Relaxed structures: Na2BaO2

In Na2BaO2, every Na atom was replaced by Li or K. Each began in the structure of Na2BaO2, and the atoms and the lattice relaxed within its symmetry.

Na2BaO2 (P-3m1), relaxed in PBEsol (Quantum ESPRESSO):
{"group": "P-3m1", "cell": {"a": 3.902, "c": 6.335}, "sites": [["Ba", "1a", 0, 0, 0], ["Na", "2d", "1/3", "2/3", 0.3771], ["O", "2d", "1/3", "2/3", 0.7551]]}

Na2BaO2 (P-3m1), relaxed in r2SCAN (VASP):
{"group": "P-3m1", "cell": {"a": 3.904, "c": 6.351}, "sites": [["Ba", "1a", 0, 0, 0], ["Na", "2d", "1/3", "2/3", 0.3791], ["O", "2d", "1/3", "2/3", 0.7516]]}

Na2BaO2 (P-3m1), relaxed in BEEF-vdW (VASP):
{"group": "P-3m1", "cell": {"a": 3.964, "c": 6.461}, "sites": [["Ba", "1a", 0, 0, 0], ["Na", "2d", "1/3", "2/3", 0.3783], ["O", "2d", "1/3", "2/3", 0.7541]]}

Na2BaO2 (P-3m1), relaxed in vdW-DF-cx (SIESTA):
{"group": "P-3m1", "cell": {"a": 3.935, "c": 6.409}, "sites": [["Ba", "1a", 0, 0, 0], ["Na", "2d", "1/3", "2/3", 0.3765], ["O", "2d", "1/3", "2/3", 0.7563]]}

Li2BaO2 (P-3m1), unstable to distortion according to a learned potential, relaxed in PBEsol (Quantum ESPRESSO):
{"group": "P-3m1", "cell": {"a": 3.66, "c": 5.874}, "sites": [["Ba", "1a", 0, 0, 0], ["Li", "2d", "1/3", "2/3", 0.402], ["O", "2d", "1/3", "2/3", 0.7214]]}

Li2BaO2 (P-3m1), unstable to distortion according to a learned potential, relaxed in r2SCAN (VASP):
{"group": "P-3m1", "cell": {"a": 3.66, "c": 5.913}, "sites": [["Ba", "1a", 0, 0, 0], ["Li", "2d", "1/3", "2/3", 0.4021], ["O", "2d", "1/3", "2/3", 0.7196]]}

Li2BaO2 (P-3m1), unstable to distortion according to a learned potential, relaxed in BEEF-vdW (VASP):
{"group": "P-3m1", "cell": {"a": 3.714, "c": 5.946}, "sites": [["Ba", "1a", 0, 0, 0], ["Li", "2d", "1/3", "2/3", 0.4044], ["O", "2d", "1/3", "2/3", 0.7203]]}

Li2BaO2 (P-3m1), unstable to distortion according to a learned potential, relaxed in vdW-DF-cx (SIESTA):
{"group": "P-3m1", "cell": {"a": 3.692, "c": 5.96}, "sites": [["Ba", "1a", 0, 0, 0], ["Li", "2d", "1/3", "2/3", 0.3998], ["O", "2d", "1/3", "2/3", 0.724]]}

K2BaO2 (P-3m1), relaxed in PBEsol (Quantum ESPRESSO):
{"group": "P-3m1", "cell": {"a": 4.058, "c": 7.424}, "sites": [["Ba", "1a", 0, 0, 0], ["K", "2d", "1/3", "2/3", 0.352], ["O", "2d", "1/3", "2/3", 0.7959]]}

K2BaO2 (P-3m1), relaxed in r2SCAN (VASP):
{"group": "P-3m1", "cell": {"a": 4.121, "c": 7.221}, "sites": [["Ba", "1a", 0, 0, 0], ["K", "2d", "1/3", "2/3", 0.3588], ["O", "2d", "1/3", "2/3", 0.7909]]}

K2BaO2 (P-3m1), relaxed in BEEF-vdW (VASP):
{"group": "P-3m1", "cell": {"a": 4.121, "c": 7.96}, "sites": [["Ba", "1a", 0, 0, 0], ["K", "2d", "1/3", "2/3", 0.3418], ["O", "2d", "1/3", "2/3", 0.8051]]}

K2BaO2 (P-3m1), relaxed in vdW-DF-cx (SIESTA):
{"group": "P-3m1", "cell": {"a": 4.086, "c": 7.341}, "sites": [["Ba", "1a", 0, 0, 0], ["K", "2d", "1/3", "2/3", 0.3569], ["O", "2d", "1/3", "2/3", 0.7924]]}
